Relaxed structures: Pnma Ca2Si(001) on Imm2 SrSi6N8(010)

1 cell of Ca2Si(001) on 1 of SrSi6N8(010), with [010] along [001]; the film is strained by +3.6% and −0.1% in the plane and −0.8% along its normal. The learned potential PET-MAD placed the film on the substrate, for up to three pairs of terminations. DFT then relaxed up to 6 Å on each side of the interface, with the rest of the substrate held and the rest of the film rigid, and the same atoms of each slab alone.

The interface (20 Ca, 32 N, 34 Si and 4 Sr atoms), relaxed in r2SCAN+rVV10:
90
Lattice="4.8067 0 0 0 7.8632 0 0 0 53.76" pbc="T T F"
N 0.566 0.003 7.336
N 2.942 1.517 7.253
N 2.941 6.347 7.251
Si 2.269 0.001 7.721
Si 4.491 1.415 7.754
Si 4.492 6.452 7.75
Sr 2.422 3.936 8.889
N 0.28 2.337 8.985
N 0.281 5.532 8.982
Si 2.309 0 10.13
Si 4.748 1.608 10.495
Si 4.749 6.256 10.494
N 0.639 0 10.666
N 3.047 1.431 10.808
N 3.048 6.43 10.808
N 0.65 2.502 11.789
N 0.65 5.361 11.788
N 3.057 3.931 11.911
Si 2.355 2.335 12.129
Si 2.356 5.527 12.129
Si 4.715 3.932 12.435
Sr 0 0 13.613
N 2.671 1.637 13.613
N 2.671 6.226 13.613
Si 4.715 3.932 14.79
Si 2.349 2.332 15.1
Si 2.349 5.532 15.1
N 3.054 3.932 15.314
N 0.646 2.5 15.441
N 0.646 5.363 15.441
N 3.05 1.431 16.418
N 3.05 6.432 16.418
N 0.65 0 16.545
Si 4.753 1.6 16.759
Si 4.753 6.263 16.759
Si 2.312 0 17.069
N 0.268 2.294 18.247
Sr 2.403 3.932 18.247
N 0.268 5.569 18.247
Si 2.312 0 19.424
Si 4.755 1.606 19.733
Si 4.752 6.264 19.738
N 0.649 0.003 19.95
N 3.044 1.45 20.033
N 3.052 6.446 20.107
N 0.646 2.51 21.054
N 0.638 5.371 21.066
N 3.05 3.935 21.177
Si 2.353 2.335 21.356
Si 2.34 5.524 21.409
Si 4.706 3.937 21.738
N 2.743 1.579 22.805
N 2.646 6.2 22.917
Sr 4.784 7.806 22.881
Si 4.723 3.899 24.107
Si 2.281 2.25 24.249
Si 2.24 5.609 24.43
N 0.656 2.434 24.631
N 3.045 3.864 24.615
N 0.647 5.235 24.892
Si 2.414 7.643 26.03
Ca 4.725 1.401 26.451
Ca 2.034 3.731 26.776
Ca 4.704 6.068 26.937
Si 4.419 3.476 28.495
Ca 2.438 0.806 29.169
Ca 2.351 5.053 30.284
Si 4.757 7.241 30.941
Ca 4.757 2.482 31.2
Ca 2.355 0.1 32.535
Si 2.354 3.209 32.796
Ca 4.759 5.383 33.436
Ca 4.762 1.448 34.758
Si 2.357 7.143 35.402
Ca 2.357 4.037 35.66
Ca 4.759 6.419 36.999
Si 4.76 3.31 37.257
Ca 2.355 1.137 37.902
Ca 2.352 5.07 39.219
Si 4.757 7.241 39.864
Ca 4.757 2.482 40.123
Ca 2.355 0.1 41.458
Si 2.354 3.209 41.718
Ca 4.763 5.345 42.351
Ca 4.762 1.445 43.657
Si 2.351 7.197 44.407
Ca 2.356 4.173 44.531
Si 4.756 3.267 45.981
Ca 4.755 6.256 46.011
Ca 2.354 1.606 46.57

The strained slab of Pnma Ca2Si(001) alone (20 Ca and 10 Si atoms), relaxed in r2SCAN+rVV10:
30
Lattice="4.8067 0 0 0 7.8632 0 0 0 33.6" pbc="T T F"
Ca 4.681 0.976 6.536
Ca 2.276 4.184 7.101
Si 2.278 7.193 7.143
Ca 4.681 6.283 8.59
Si 4.679 3.243 8.706
Ca 2.278 1.141 9.463
Ca 2.28 5.1 10.787
Si 4.682 7.236 11.41
Ca 4.683 2.477 11.669
Ca 2.28 0.095 13.004
Si 2.279 3.204 13.265
Ca 4.684 5.379 13.905
Ca 4.687 1.444 15.227
Si 2.282 7.138 15.871
Ca 2.282 4.033 16.13
Ca 4.684 6.415 17.468
Si 4.685 3.305 17.726
Ca 2.28 1.132 18.372
Ca 2.277 5.065 19.688
Si 4.682 7.236 20.333
Ca 4.683 2.477 20.592
Ca 2.28 0.095 21.927
Si 2.279 3.204 22.188
Ca 4.689 5.34 22.82
Ca 4.687 1.441 24.126
Si 2.277 7.193 24.876
Ca 2.282 4.168 25
Si 4.681 3.262 26.451
Ca 4.68 6.251 26.48
Ca 2.279 1.602 27.04
